Relaxed surfaces of Zr8C5 (R-3m)

Miller indices refer to the conventional cell with roughly a = 6.7 Å, c = 16.3 Å. A slab's termination, or an adsorbate's site, needn't be the most stable one. Unless it was free, the lattice is the bulk crystal's, which may come from another functional.

A (0001) slab (10 C and 16 Zr atoms), relaxed in RPBE with the first 13 atoms held:
26
Lattice="6.6992 0 0 -3.3496 5.8017 0 0 0 24.4956" pbc="T T F"
C 0 0 6.566
Zr 1.618 0.934 7.692
Zr 5.081 0.934 7.692
Zr 0 3.868 7.721
Zr 3.35 3.933 7.692
C 0 1.934 8.983
C 3.35 1.934 8.983
C -1.675 4.835 8.983
C 1.675 4.835 8.983
Zr 0 0 10.24
Zr -1.631 2.926 10.28
Zr 1.631 2.926 10.28
Zr 0 5.751 10.28
C 0 3.868 11.693
Zr 0 1.992 13.125
Zr -1.624 4.806 13.125
Zr 1.624 4.806 13.125
Zr 3.35 1.934 13.184
C 0 0 14.442
C 3.35 0.003 14.459
C 1.677 2.899 14.459
C 5.022 2.899 14.459
Zr 1.66 0.958 15.661
Zr 5.039 0.958 15.661
Zr 0 3.868 15.693
Zr 3.35 3.885 15.661

A (0001) slab (10 C and 16 Zr atoms), relaxed in RPBE with the first 13 atoms held:
26
Lattice="6.6992 0 0 -3.3496 5.8017 0 0 0 24.4956" pbc="T T F"
Zr 1.663 0.96 6.313
Zr 5.037 0.96 6.313
Zr 0 3.868 6.283
Zr 3.35 3.882 6.313
C 0 0 7.528
C 3.35 0.004 7.519
C 1.679 2.899 7.519
C 5.021 2.899 7.519
Zr 3.35 1.934 8.804
Zr 0 1.985 8.844
Zr -1.631 4.809 8.844
Zr 1.631 4.809 8.844
C 0 3.868 10.28
Zr 0 0 11.701
Zr -1.632 2.926 11.691
Zr 1.632 2.926 11.691
Zr 0 5.752 11.691
C 0 1.947 12.999
C 3.35 1.934 12.991
C -1.663 4.828 12.999
C 1.663 4.828 12.999
Zr 1.614 0.932 14.277
Zr 5.085 0.932 14.277
Zr 0 3.868 14.255
Zr 3.35 3.938 14.277
C 0 0 15.407

A (0001) slab with O added as an adsorbate (10 C, 1 O and 16 Zr atoms), relaxed in RPBE with the first 13 atoms held:
27
Lattice="6.6992 0 0 -3.3496 5.8017 0 0 0 24.4956" pbc="T T F"
C 0 0 6.566
Zr 1.618 0.934 7.692
Zr 5.081 0.934 7.692
Zr 0 3.868 7.721
Zr 3.35 3.933 7.692
C 0 1.934 8.983
C 3.35 1.934 8.983
C -1.675 4.835 8.983
C 1.675 4.835 8.983
Zr 0 0 10.24
Zr -1.631 2.926 10.28
Zr 1.631 2.926 10.28
Zr 0 5.751 10.28
C -0.006 3.864 11.699
Zr -0.005 2.006 13.141
Zr -1.615 4.794 13.141
Zr 1.634 4.811 13.097
Zr 3.383 1.953 13.199
C 0.004 0.002 14.422
C 3.37 0.009 14.441
C 1.693 2.914 14.441
C -1.671 2.903 14.491
Zr 1.672 0.965 15.624
Zr 5.054 0.89 15.746
Zr 3.297 3.932 15.746
Zr 0.095 3.923 15.769
O 1.696 4.847 16.842

A (0001) slab with O added as an adsorbate (10 C, 1 O and 16 Zr atoms), relaxed in RPBE with the first 13 atoms held:
27
Lattice="6.6992 0 0 -3.3496 5.8017 0 0 0 24.4956" pbc="T T F"
C 0 0 6.566
Zr 1.618 0.934 7.692
Zr 5.081 0.934 7.692
Zr 0 3.868 7.721
Zr 3.35 3.933 7.692
C 0 1.934 8.983
C 3.35 1.934 8.983
C -1.675 4.835 8.983
C 1.675 4.835 8.983
Zr 0 0 10.24
Zr -1.631 2.926 10.28
Zr 1.631 2.926 10.28
Zr 0 5.751 10.28
C 0 3.868 11.683
Zr 0 2.005 13.13
Zr -1.613 4.799 13.13
Zr 1.614 4.799 13.13
Zr 3.35 1.934 13.252
C 0 0 14.249
C -1.671 2.903 14.486
C 1.672 2.903 14.486
C 0 5.798 14.486
Zr 1.578 0.911 15.732
Zr 5.121 0.911 15.732
Zr 0 3.868 15.669
Zr 3.35 3.979 15.732
O 0.001 0 16.876

A (01-12) slab with O added as an adsorbate (10 C, 1 O and 16 Zr atoms), relaxed in RPBE with the first 13 atoms held:
27
Lattice="6.6958 0 0 0 6.6992 0 0 0 22.2279" pbc="T T F"
C 6.665 0 6.304
Zr 5.114 1.745 6.329
C 0.032 3.35 6.271
C 3.421 3.35 6.305
Zr 5.114 4.954 6.329
Zr 1.648 1.727 6.414
Zr 1.648 4.972 6.414
Zr 0.094 3.35 8.616
Zr 0.091 0 8.68
Zr 3.264 0 8.742
C 1.679 1.675 8.679
Zr 3.267 3.35 8.677
C 1.679 5.024 8.679
Zr 1.738 1.631 11.01
Zr 5.004 1.629 11.02
C 3.375 3.347 11.035
Zr 1.748 5.077 10.985
C 0.006 6.695 11.036
C 3.361 6.698 11.032
Zr 5.004 5.066 11.061
Zr 6.639 0.033 13.241
Zr 3.434 3.3 13.239
Zr 3.472 0.036 13.281
O 1.678 1.711 13.45
C 5.041 1.678 13.401
Zr 6.577 3.289 13.359
C 5.061 5.002 13.413

A (01-12) slab with O added as an adsorbate (10 C, 1 O and 16 Zr atoms), relaxed in RPBE with the first 13 atoms held:
27
Lattice="6.6958 0 0 0 6.6992 0 0 0 22.2279" pbc="T T F"
C 5.026 1.69 6.283
Zr 6.523 3.35 6.31
C 5.026 5.01 6.283
Zr 3.477 0 6.399
Zr 6.61 0 6.453
Zr 3.432 3.35 6.458
Zr 4.987 1.631 8.62
Zr 4.987 5.068 8.62
C 0.007 0 8.681
C 3.355 0 8.681
Zr 1.723 1.631 8.742
C 3.355 3.35 8.681
Zr 1.723 5.068 8.742
Zr 0.077 0 11.008
Zr 3.249 0 11.011
Zr 3.267 3.35 11.002
C 1.672 1.671 11.07
Zr 0.085 3.35 11.078
C 1.673 5.028 11.07
Zr 1.649 1.694 13.29
Zr 1.649 5.004 13.291
O 3.358 0.001 13.392
C 6.667 0 13.417
Zr 5.05 1.712 13.36
C 3.395 3.35 13.421
C 6.684 3.35 13.403
Zr 5.052 4.984 13.36

A (02-21) slab (40 C and 64 Zr atoms), relaxed in r2SCAN:
104
Lattice="11.5355 0 0 3.8514 12.7623 0 0 0 26.3682" pbc="T T F"
C 11.219 0.097 8.014
Zr 10.416 2 8.275
Zr 5.598 5.268 8.303
Zr 11.38 5.27 8.348
Zr 12.342 8.459 8.348
Zr 7.587 11.64 8.28
Zr 13.348 11.72 8.274
Zr 4.834 2.03 8.41
Zr 6.749 8.399 8.419
C 3.009 0.836 8.939
C 8.591 0.892 8.925
C 3.901 4.05 8.927
C 9.671 4.127 8.887
C 4.862 7.233 8.929
C 10.581 7.25 8.914
C 5.893 10.397 8.94
C 11.552 10.357 8.889
Zr 2.093 2.838 9.599
Zr 4.022 9.239 9.601
Zr 4.955 12.428 9.585
Zr 7.764 2.858 9.667
Zr 3.015 6.053 9.698
Zr 8.741 6.1 9.684
Zr 9.683 9.223 9.683
Zr 10.666 12.475 9.666
C 5.78 1.739 10.338
C 7.698 8.118 10.35
Zr 3.824 0.628 11.085
Zr 9.534 0.606 11.054
Zr 4.764 3.744 11.088
Zr 10.539 3.774 11.096
Zr 5.748 7.009 11.093
Zr 11.483 6.979 11.055
Zr 6.687 10.122 11.088
Zr 12.467 10.171 11.097
C 2.876 2.608 11.759
C 8.661 2.607 11.753
C 3.84 5.804 11.764
C 9.626 5.791 11.767
C 4.804 8.998 11.764
C 10.591 8.997 11.768
C 5.769 12.182 11.768
C 11.549 12.182 11.755
Zr 6.818 1.424 12.429
Zr 8.762 7.8 12.432
Zr 1.038 1.468 12.504
Zr 1.97 4.571 12.502
Zr 7.812 4.607 12.489
Zr 2.962 7.865 12.504
Zr 3.902 10.966 12.506
Zr 9.736 10.985 12.493
C 11.535 3.474 13.184
C 13.462 9.869 13.185
Zr 3.725 2.358 13.875
Zr 9.559 2.378 13.862
Zr 4.7 5.543 13.936
Zr 10.499 5.479 13.864
Zr 5.65 8.736 13.88
Zr 11.492 8.772 13.866
Zr 6.643 11.92 13.939
Zr 12.423 11.875 13.864
C 1.913 1.161 14.614
C 7.692 1.161 14.6
C 2.87 4.347 14.6
C 8.657 4.345 14.604
C 9.621 7.539 14.604
C 3.835 7.552 14.602
C 4.8 10.737 14.615
C 10.586 10.736 14.609
Zr 0.994 3.173 15.271
Zr 6.774 3.222 15.28
Zr 7.713 6.334 15.276
Zr 1.979 6.365 15.313
Zr 2.922 9.569 15.273
Zr 8.697 9.599 15.28
Zr 3.928 12.738 15.314
Zr 9.637 12.715 15.284
C 5.763 5.225 16.018
C 7.681 11.604 16.03
Zr 2.795 0.869 16.702
Zr 3.778 4.121 16.686
Zr 4.72 7.244 16.684
Zr 10.446 7.291 16.67
Zr 5.697 10.485 16.701
Zr 8.506 0.916 16.783
Zr 9.439 4.105 16.767
Zr 11.368 10.505 16.769
C 7.568 2.947 17.428
C 8.6 6.111 17.439
C 9.56 9.293 17.441
C 4.87 12.451 17.444
C 10.452 12.508 17.429
C 1.909 2.986 17.48
C 2.88 6.094 17.454
C 3.79 9.216 17.481
Zr 6.712 4.945 17.949
Zr 12.655 4.885 18.02
Zr 13.616 8.074 18.02
Zr 8.628 11.314 17.958
Zr 11.648 1.624 18.094
Zr 5.875 1.704 18.088
Zr 7.863 8.075 18.065
Zr 14.581 11.344 18.093
C 9.926 0.484 18.354

A (10-11) slab (20 C and 32 Zr atoms), relaxed in r2SCAN:
52
Lattice="6.6654 0 0 0 11.5355 0 0 0 25.8834" pbc="T T F"
C 3.333 7.699 7.838
C 3.333 1.986 7.878
Zr 3.333 0.112 8.922
Zr 0 0.18 8.86
Zr 1.637 2.83 8.874
Zr 5.029 2.83 8.874
Zr 3.333 5.881 8.89
Zr 1.769 8.618 8.927
Zr 4.896 8.618 8.927
Zr 0 5.745 9.006
C 1.654 0.967 10.211
C 5.011 0.967 10.211
C 0 3.892 10.206
C 1.668 6.725 10.221
C 4.998 6.725 10.221
C 3.333 9.566 10.218
Zr 0 1.898 11.502
Zr 0 7.583 11.543
Zr 3.333 1.812 11.556
Zr 1.624 4.873 11.614
Zr 5.041 4.873 11.614
Zr 3.333 7.615 11.585
Zr 1.696 10.661 11.565
Zr 4.969 10.661 11.565
C 0 0.019 12.927
C 3.333 11.516 12.924
C 3.333 5.739 12.956
C 0 5.778 12.96
Zr 1.708 0.886 14.269
Zr 4.957 0.886 14.269
Zr 0 3.946 14.327
Zr 1.637 6.633 14.318
Zr 5.029 6.633 14.318
Zr 0 9.678 14.299
Zr 3.333 9.711 14.34
Zr 3.333 3.861 14.381
C 3.333 1.866 15.677
C 1.678 4.792 15.672
C 4.987 4.792 15.672
C 0 7.727 15.665
C 1.665 10.569 15.662
C 5.001 10.569 15.662
Zr 3.333 0.014 16.878
Zr 1.696 2.928 17.009
Zr 4.969 2.928 17.009
Zr 0 5.647 16.961
Zr 3.333 5.578 17.024
Zr 1.563 8.676 16.957
Zr 5.102 8.676 16.957
Zr 0 11.413 16.993
C 0 3.772 18.006
C 0 9.595 18.045

A (12-35) slab (30 C and 48 Zr atoms), relaxed in r2SCAN with the first 30 atoms held:
78
Lattice="6.6614 0 0 -3.3266 17.3168 0 0 0 25.4729" pbc="T T F"
C 3.339 5.771 10.719
C -1.655 14.429 10.719
Zr 1.714 4.111 11.127
Zr 4.964 4.143 11.24
Zr -0.079 12.843 11.232
Zr 3.424 12.826 11.173
C 0.008 2.564 11.625
C 3.339 2.564 11.625
C -1.655 11.222 11.625
Zr 1.714 0.985 12.011
Zr 3.43 9.602 12.018
Zr 4.964 1.017 12.124
Zr -0.073 9.619 12.077
C 5.006 8.015 12.532
C 0.012 16.674 12.532
Zr -1.613 15.014 12.941
Zr -0.079 6.429 13.046
Zr 3.424 6.412 12.987
Zr 1.637 15.046 13.053
C 5.006 4.808 13.439
C 0.012 13.467 13.439
C 3.343 13.467 13.439
Zr 3.43 3.188 13.832
Zr -1.613 11.888 13.824
Zr -0.073 3.205 13.891
Zr 1.637 11.92 13.937
C 5.006 1.602 14.346
C 0.012 10.26 14.346
Zr 3.424 -0.002 14.8
Zr -1.613 8.6 14.754
Zr 3.174 8.318 7.719
Zr 1.664 16.779 7.693
Zr -1.637 16.853 7.68
Zr 0.11 8.309 7.759
C 1.667 6.702 8.044
C 0.024 15.383 7.968
C 3.349 15.361 7.984
Zr 0.181 5.116 8.461
Zr 1.75 13.826 8.528
Zr 3.266 5.187 8.592
Zr -1.708 13.841 8.552
C 1.678 3.562 8.882
C 3.295 12.193 8.9
Zr 1.734 10.547 9.304
Zr 0.08 1.996 9.436
Zr 3.239 1.98 9.388
Zr -1.717 10.591 9.434
C 1.669 0.354 9.768
C 0.015 8.996 9.79
C 3.336 9.003 9.833
Zr 3.418 16.044 10.219
Zr 1.705 7.413 10.3
Zr 4.945 7.445 10.306
Zr -0.07 16.042 10.296
Zr 1.64 8.634 14.761
Zr 3.262 17.309 14.776
C 0.012 7.027 15.271
C 3.324 7.043 15.272
C 1.665 15.691 15.26
Zr 5.065 5.441 15.621
Zr 0.075 14.05 15.654
Zr 3.226 14.063 15.762
Zr 1.625 5.505 15.876
C 0.034 3.785 16.12
C 1.607 12.446 16.164
Zr 0.051 10.855 16.449
Zr 5.063 2.191 16.499
Zr 1.615 2.223 16.612
Zr 3.14 10.951 16.638
C 0.03 0.697 16.994
C 1.673 9.358 16.991
C 3.328 0.717 17.05
Zr 0.157 7.765 17.432
Zr 3.243 7.789 17.363
Zr 1.806 16.444 17.397
Zr -1.697 16.539 17.488
C 3.453 15.091 17.665
C 1.713 6.454 17.795

A (12-35) slab (30 C and 48 Zr atoms), relaxed in r2SCAN with the first 28 atoms held:
78
Lattice="6.6614 0 0 -3.3266 17.3168 0 0 0 25.8815" pbc="T T F"
C 3.339 5.771 11.127
C -1.655 14.429 11.127
Zr 1.714 4.111 11.536
Zr 4.964 4.143 11.648
Zr -0.079 12.843 11.641
Zr 3.424 12.826 11.582
C 0.008 2.564 12.034
C 3.339 2.564 12.034
C -1.655 11.222 12.034
Zr 1.714 0.985 12.419
Zr 3.43 9.602 12.427
Zr 4.964 1.017 12.532
Zr -0.073 9.619 12.486
C 5.006 8.015 12.941
C 0.012 16.674 12.941
Zr -1.613 15.014 13.349
Zr 3.424 6.412 13.395
Zr -0.079 6.429 13.455
Zr 1.637 15.046 13.462
C 5.006 4.808 13.848
C 0.012 13.467 13.848
C 3.343 13.467 13.848
Zr 3.43 3.188 14.24
Zr -1.613 11.888 14.233
Zr -0.073 3.205 14.3
Zr 1.637 11.92 14.346
C 5.006 1.602 14.754
C 0.012 10.26 14.754
C -0.109 0.93 7.812
Zr 1.716 16.798 7.987
Zr 3.181 8.332 8.13
Zr -1.786 16.896 8.08
Zr 0.112 8.312 8.171
C 0.009 15.304 8.42
C 1.686 6.714 8.451
C 3.318 15.317 8.473
Zr 0.22 5.129 8.846
Zr 1.72 13.803 8.889
Zr 3.293 5.21 9.014
Zr -1.711 13.831 8.962
C 1.736 3.601 9.3
C 3.278 12.186 9.314
Zr 0.118 1.977 9.703
Zr 1.729 10.541 9.718
Zr 3.267 1.987 9.813
Zr -1.715 10.591 9.846
C 1.679 0.343 10.214
C 0.014 8.993 10.202
C 3.341 9.008 10.245
Zr 1.71 7.42 10.713
Zr 4.952 7.447 10.717
Zr -0.079 16.049 10.678
Zr 3.419 16.027 10.691
Zr -1.598 8.595 15.181
Zr 1.65 8.642 15.178
Zr 0.089 17.306 15.174
Zr 3.264 17.285 15.25
C 0.02 7.03 15.685
C 3.325 7.038 15.685
C 1.672 15.674 15.702
Zr 5.068 5.437 16.033
Zr 3.267 14.042 16.034
Zr 0.099 14.056 16.079
Zr 1.624 5.498 16.299
C 0.021 3.78 16.531
C 1.665 12.484 16.579
Zr 5.053 2.175 16.908
Zr 0.08 10.879 16.875
Zr 1.582 2.185 16.955
Zr 3.184 10.961 17.017
C 1.691 9.372 17.402
C 3.318 0.632 17.503
C -0.009 0.652 17.488
Zr 0.166 7.778 17.846
Zr 3.25 7.794 17.774
Zr 1.65 16.486 17.795
Zr -1.649 16.553 17.78
C 1.718 6.464 18.211

A (11-23) slab (20 C and 32 Zr atoms), relaxed in r2SCAN with the first 22 atoms held:
52
Lattice="6.6614 0 0 -3.3266 11.0527 0 0 0 27.7864" pbc="T T F"
C 1.671 1.506 11.762
C 3.339 7.032 11.762
Zr 1.714 5.461 12.438
Zr -3.232 11.024 12.416
Zr 4.964 5.511 12.544
Zr -0.073 11.05 12.471
C 0.008 4.017 13.183
C 3.339 4.017 13.183
C -1.655 9.544 13.183
Zr 1.714 2.523 13.822
Zr 4.964 2.573 13.928
Zr 3.424 8.037 13.894
Zr -0.079 8.063 13.95
C 3.339 1.002 14.604
C -1.655 6.529 14.604
Zr -0.073 5.021 15.313
Zr 3.43 4.995 15.257
Zr -1.613 10.484 15.279
Zr 1.637 10.534 15.385
C 5.006 3.514 16.024
C 0.012 9.04 16.024
C 3.343 9.04 16.024
C 1.622 10.286 7.799
Zr 3.184 9.005 8.321
Zr 0.096 8.967 8.37
C 1.664 7.48 8.988
Zr 4.979 0.35 9.601
Zr 0.17 5.965 9.636
Zr 1.67 0.417 9.734
Zr 3.268 6.072 9.769
C 1.684 4.529 10.328
C 0 10.043 10.332
C 3.333 10.059 10.338
Zr 0.083 3.081 11.138
Zr 3.248 3.07 11.089
Zr 1.697 8.531 11.094
Zr -1.715 8.58 11.091
Zr -1.61 7.522 16.646
Zr -0.083 2.018 16.697
Zr 3.418 1.994 16.713
Zr 1.631 7.586 16.777
C 4.993 0.495 17.426
C 0.065 6.026 17.441
Zr 5.049 4.452 18.062
Zr 0.144 10.007 18.088
Zr 3.256 10.053 18.136
Zr 1.624 4.482 18.156
C 0.018 3.051 18.787
C 3.311 3.087 18.842
Zr 1.612 1.616 19.442
Zr 5.11 1.568 19.422
C 0.063 0.233 19.907

A (02-21) slab (20 C and 32 Zr atoms), relaxed in r2SCAN with the first 21 atoms held:
52
Lattice="6.6654 0 0 -3.3327 11.0436 0 0 0 25.6935" pbc="T T F"
Zr 1.709 3.451 11.017
Zr 4.957 3.451 11.017
Zr 3.333 8.927 11.034
Zr 0 8.96 11.089
C 0 2.007 11.763
C 3.333 2.007 11.763
C -1.666 7.528 11.763
C 1.666 7.528 11.763
Zr 3.333 6.096 12.437
Zr 1.709 0.562 12.509
Zr 4.957 0.562 12.509
Zr 0 6.129 12.493
C 0 10.038 13.184
Zr 0 2.936 13.931
Zr 3.333 2.903 13.876
Zr -1.624 8.47 13.859
Zr 1.624 8.47 13.859
C 1.666 1.504 14.605
C 4.999 1.504 14.605
C 0 7.026 14.605
C 3.333 7.026 14.605
C 3.333 10.67 8.019
Zr 0 3.839 8.248
Zr -1.744 9.335 8.249
Zr 1.744 9.335 8.249
Zr 3.333 4.031 8.376
C 1.688 2.591 8.893
C 4.978 2.591 8.893
C 3.333 7.925 8.918
C 0 8.01 8.933
Zr 0 1.11 9.575
Zr 3.333 1.167 9.575
Zr -1.684 6.579 9.674
Zr 1.684 6.579 9.674
C 3.333 5.004 10.321
Zr 3.333 0.048 15.262
Zr 0 0.069 15.345
Zr -1.625 5.56 15.284
Zr 1.625 5.56 15.284
C 0 4.017 16.033
Zr 1.632 2.438 16.694
Zr 5.033 2.438 16.694
Zr 3.333 7.898 16.673
Zr 0 7.87 16.763
C -1.678 6.476 17.444
C 1.678 6.476 17.444
C 0 1.014 17.485
C 3.333 0.966 17.497
Zr 0 5.026 17.957
Zr -1.656 10.714 18.018
Zr 1.656 10.714 18.018
Zr 3.333 5.194 18.08

A (13-44) slab (35 C and 56 Zr atoms), relaxed in r2SCAN with the first 39 atoms held:
91
Lattice="9.4234 0 0 0.0114 14.8971 0 0 0 24.7824" pbc="T T F"
Zr 4.772 3.671 10.517
C 7.069 3.726 10.536
C 7.075 11.175 10.536
Zr 9.372 11.192 10.48
Zr 9.366 3.781 10.556
Zr 4.777 11.157 10.592
Zr 2.296 6.041 11.242
Zr 2.366 13.484 11.245
Zr 7.133 5.881 11.321
C 9.426 5.961 11.282
Zr 7.075 13.335 11.319
C 4.72 13.41 11.282
C 9.432 13.41 11.282
C 2.354 0.747 12.027
Zr 4.652 0.765 11.971
Zr 0.063 8.141 12.007
C 2.36 8.196 12.027
Zr 4.657 8.251 12.047
Zr 0.057 0.73 12.083
Zr 7.069 3.056 12.735
Zr 7.01 10.51 12.732
Zr 2.354 2.908 12.809
C 4.712 2.982 12.772
C 9.423 2.982 12.772
Zr 2.424 10.351 12.812
C 4.717 10.431 12.772
C 7.069 5.217 13.517
Zr 9.366 5.234 13.461
Zr 4.777 12.611 13.497
C 7.075 12.666 13.517
Zr 9.372 12.721 13.537
Zr 4.772 5.2 13.573
Zr 2.29 0.083 14.222
Zr 2.36 7.526 14.225
C 9.421 0.004 14.262
Zr 7.069 7.378 14.299
C 4.715 7.452 14.262
C 9.426 7.452 14.262
Zr 7.139 14.821 14.302
Zr 4.829 2.451 7.629
C 7.042 2.496 7.621
Zr 9.233 2.496 7.571
Zr 4.907 9.727 7.691
Zr 9.281 9.815 7.675
C 7.06 9.858 7.687
C 9.399 4.481 8.239
C 4.675 4.482 8.286
C 9.428 11.936 8.274
Zr 2.239 12.008 8.314
Zr 2.33 4.518 8.401
Zr 7.042 4.515 8.449
Zr 7.134 11.915 8.418
C 2.34 6.651 9.035
C 2.359 14.082 9.019
Zr 0.086 6.649 9.128
Zr 4.562 6.638 9.091
Zr 0.066 14.047 9.142
Zr 4.649 14.12 9.189
Zr 2.42 1.354 9.736
C 4.714 1.463 9.665
Zr 7.014 1.572 9.67
C 4.741 8.92 9.669
C 9.413 8.933 9.672
Zr 2.356 8.843 9.771
Zr 7.083 9.004 9.78
Zr 0.045 2.206 15.037
Zr 4.646 9.731 15.012
C 2.364 2.255 15.066
Zr 4.692 2.34 15.081
Zr 0.035 9.681 15.103
C 2.353 9.709 15.06
Zr 2.499 4.419 15.744
Zr 6.978 4.573 15.714
C 0.049 11.942 15.703
Zr 2.366 11.89 15.722
Zr 7.092 12.003 15.674
C 4.709 4.567 15.751
C 4.692 11.933 15.753
Zr 9.418 6.68 16.318
Zr 4.782 6.719 16.354
Zr 9.4 14.144 16.394
C 7.102 6.675 16.531
Zr 4.804 14.072 16.472
C 7.096 14.085 16.532
C 4.752 1.259 17.069
Zr 2.373 1.386 17.084
C 9.418 1.356 17.14
Zr 2.182 8.891 17.122
Zr 7.074 1.231 17.238
C 0.039 8.665 17.188
Zr 7.308 8.692 17.244

A (1 0 -1 10) slab (35 C and 56 Zr atoms), relaxed in r2SCAN with the first 39 atoms held:
91
Lattice="6.6654 0 0 0 19.9949 0 0 0 28.2651" pbc="T T F"
Zr 0 9.964 12.027
C 1.666 4.995 12.132
C 4.999 4.995 12.132
Zr 3.333 10.023 12.054
Zr 3.333 0.026 12.236
Zr 0 19.963 12.209
C 0 2.218 12.916
C 3.333 2.218 12.916
Zr 1.624 7.175 12.859
Zr 5.041 7.175 12.859
C 3.333 12.215 12.916
Zr 1.624 17.256 12.974
Zr 5.041 17.256 12.974
Zr 3.333 4.41 13.597
Zr 0 4.468 13.624
C 1.666 19.435 13.701
C 4.999 19.435 13.701
Zr 3.333 14.408 13.779
Zr 0 14.466 13.806
Zr 1.709 1.62 14.429
Zr 4.957 1.62 14.429
C 0 6.66 14.486
Zr 1.709 11.701 14.544
Zr 4.957 11.701 14.544
C 0 16.658 14.486
C 3.333 16.658 14.486
Zr 0 18.85 15.166
Zr 3.333 18.908 15.194
Zr 0 8.853 15.349
C 1.666 13.88 15.271
C 4.999 13.88 15.271
Zr 3.333 8.911 15.376
Zr 1.624 16.06 15.998
Zr 5.041 16.06 15.998
C 3.333 1.106 16.056
Zr 1.624 6.146 16.114
Zr 5.041 6.146 16.114
C 0 11.103 16.056
C 3.333 11.103 16.056
Zr 3.333 16.688 7.642
Zr 0 16.667 7.662
Zr 1.625 13.931 8.363
Zr 5.041 13.931 8.363
C 3.333 18.565 8.405
C 1.676 16.107 9.027
C 4.99 16.107 9.027
Zr 3.333 11.134 9.084
Zr 0 11.164 9.124
C 3.333 13.317 9.748
Zr 1.619 18.339 9.736
Zr 5.047 18.339 9.736
C 0 13.329 9.794
Zr 1.678 8.357 9.904
Zr 4.988 8.357 9.904
C 1.661 10.538 10.536
C 5.004 10.538 10.536
Zr 3.333 15.479 10.494
Zr 0 15.606 10.546
Zr 0 5.581 10.668
Zr 3.333 5.599 10.693
C 0 7.769 11.317
C 3.333 7.765 11.326
Zr 1.716 12.723 11.309
Zr 4.95 12.723 11.309
C 0 17.82 11.346
Zr 1.644 2.778 11.482
Zr 5.022 2.778 11.482
Zr 3.333 13.3 16.742
Zr 0 13.365 16.743
C 1.652 8.319 16.849
C 5.014 8.319 16.849
Zr 0 3.335 16.865
Zr 3.333 3.358 16.854
C 0 15.444 17.298
Zr 1.794 0.586 17.621
Zr 4.872 0.586 17.621
C 0 5.566 17.629
C 3.333 5.553 17.609
Zr 1.72 10.497 17.565
Zr 4.946 10.497 17.565
Zr 0 7.749 18.327
Zr 3.333 7.805 18.339
C 1.661 2.773 18.373
C 5.005 2.773 18.373
C 3.333 9.904 18.88
C 3.333 0.335 19.093
Zr 1.604 4.954 19.125
Zr 5.061 4.954 19.125
Zr 0 2.312 19.8
Zr 3.333 2.264 19.777
C 0 4.226 20.474

A (12-38) slab (35 C and 56 Zr atoms), relaxed in r2SCAN with the first 32 atoms held:
91
Lattice="9.4234 0 0 -0.0057 14.9025 0 0 0 25.4224" pbc="T T F"
Zr 0.063 11.162 11.243
C 7.075 3.731 11.298
Zr 9.372 3.675 11.315
Zr 4.777 3.787 11.281
C 2.36 11.182 11.298
Zr 4.657 11.202 11.353
C 0.009 1.496 12.043
Zr 7.139 1.536 11.964
C 0.006 8.947 12.043
C 4.717 8.947 12.043
Zr 2.36 8.984 11.969
Zr 2.302 1.456 12.123
Zr 7.075 8.91 12.117
Zr 4.777 6.692 12.733
C 7.075 6.712 12.788
Zr 9.372 6.732 12.843
Zr 4.657 14.108 12.805
Zr 0.063 14.219 12.771
C 2.36 14.164 12.788
C 0.009 4.477 13.533
C 4.72 4.477 13.533
Zr 7.075 4.514 13.459
C 4.717 11.928 13.533
Zr 2.424 11.968 13.453
Zr 2.366 4.44 13.607
Zr 7.01 11.889 13.612
Zr 0.069 2.222 14.223
C 2.366 2.242 14.278
Zr 4.663 2.262 14.333
Zr 9.372 9.637 14.295
Zr 4.777 9.749 14.261
C 7.075 9.693 14.278
Zr 7.112 7.267 7.584
Zr 2.315 7.292 7.729
C 4.9 7.326 7.713
C 5.04 14.699 7.692
Zr 7.068 14.753 7.686
C 9.403 7.217 7.75
C 2.368 5.202 8.348
C 7.131 12.639 8.346
Zr 0.078 5.147 8.417
Zr 4.656 5.231 8.445
Zr 4.826 12.748 8.415
Zr 9.413 12.666 8.491
C 0.062 2.977 9.05
Zr 2.367 3.08 9.037
Zr 7.201 10.515 9.005
C 4.665 3.032 9.106
C -0.001 10.546 9.068
Zr 7.076 3.013 9.179
Zr 2.275 10.434 9.178
Zr 4.798 0.762 9.615
C 2.356 8.224 9.729
Zr 0.015 8.327 9.722
C 7.093 0.795 9.751
Zr 4.68 8.162 9.791
Zr 9.382 0.804 9.869
C 0.01 13.42 10.529
C 4.731 13.449 10.51
Zr 7.015 5.925 10.645
Zr 2.404 6.022 10.555
C 4.709 5.974 10.577
Zr 2.371 13.378 10.631
Zr 7.091 13.482 10.56
C 4.716 0.014 15.039
Zr 2.367 0.051 14.953
Zr 7.159 7.484 14.999
C 0.008 14.898 15.034
Zr 7.068 14.865 14.984
C 0.027 7.436 15.133
Zr 2.338 7.34 15.244
Zr 0.074 5.193 15.627
Zr 4.683 5.097 15.685
Zr 4.8 12.658 15.707
C 2.369 5.148 15.767
C 7.053 12.649 15.775
Zr 9.319 12.686 15.803
Zr 2.45 3.018 16.41
Zr 7.073 10.451 16.389
Zr 6.957 2.905 16.531
C 4.728 2.969 16.545
C 4.673 10.432 16.545
C 0.037 10.458 16.523
Zr 2.355 10.533 16.456
Zr 9.339 0.689 17.063
Zr 4.795 0.768 17.084
C 7.062 0.818 17.211
Zr 0.148 8.416 17.162
C 2.352 8.505 17.17
Zr 4.533 8.46 17.233
Zr 7.115 13.618 17.778
